Relaxed crystal structures

EuMg5Bi2Sb2 (P-3m1), relaxed in r2SCAN:
{"group": "P-3m1", "cell": {"a": 4.682, "c": 15.123}, "sites": [["Eu", "1a", 0, 0, 0], ["Mg", "1b", 0, 0, 0.5], ["Mg", "2d", "1/3", "2/3", 0.191], ["Mg", "2d", "1/3", "2/3", 0.6794], ["Bi", "2d", "1/3", "2/3", 0.3903], ["Sb", "2d", "1/3", "2/3", 0.871]]}

Sr2MgH6 (P-3m1), no spin, relaxed in r2SCAN:
{"group": "P-3m1", "cell": {"a": 5.471, "c": 4.187}, "sites": [["Mg", "1a", 0, 0, 0], ["Sr", "2d", "1/3", "2/3", 0.7366], ["H", "6i", 0.1767, 0.8233, 0.2348]]}

Li2SrEuP2 (P-3m1), relaxed in r2SCAN:
{"group": "P-3m1", "cell": {"a": 4.343, "c": 7.904}, "sites": [["Eu", "1a", 0, 0, 0], ["Sr", "1b", 0, 0, 0.5], ["Li", "2d", "1/3", "2/3", 0.7604], ["P", "2d", "1/3", "2/3", 0.2419]]}

SrEuBe2Si2 (P-3m1), relaxed in r2SCAN:
{"group": "P-3m1", "cell": {"a": 4.007, "c": 8.914}, "sites": [["Eu", "1a", 0, 0, 0], ["Sr", "1b", 0, 0, 0.5], ["Be", "2d", "1/3", "2/3", 0.7634], ["Si", "2d", "1/3", "2/3", 0.2397]]}

BaEuBe2Si2 (P-3m1), relaxed in r2SCAN:
{"group": "P-3m1", "cell": {"a": 4.047, "c": 9.294}, "sites": [["Eu", "1a", 0, 0, 0], ["Ba", "1b", 0, 0, 0.5], ["Be", "2d", "1/3", "2/3", 0.7755], ["Si", "2d", "1/3", "2/3", 0.2279]]}

EuYbBe2Si2 (P-3m1), relaxed in r2SCAN:
{"group": "P-3m1", "cell": {"a": 3.929, "c": 8.356}, "sites": [["Eu", "1a", 0, 0, 0], ["Yb", "1b", 0, 0, 0.5], ["Be", "2d", "1/3", "2/3", 0.7375], ["Si", "2d", "1/3", "2/3", 0.2632]]}

EuGe2 (P-3m1), relaxed in r2SCAN:
{"group": "P-3m1", "cell": {"a": 4.128, "c": 4.84}, "sites": [["Eu", "1a", 0, 0, 0], ["Ge", "2d", "1/3", "2/3", 0.4032]]}
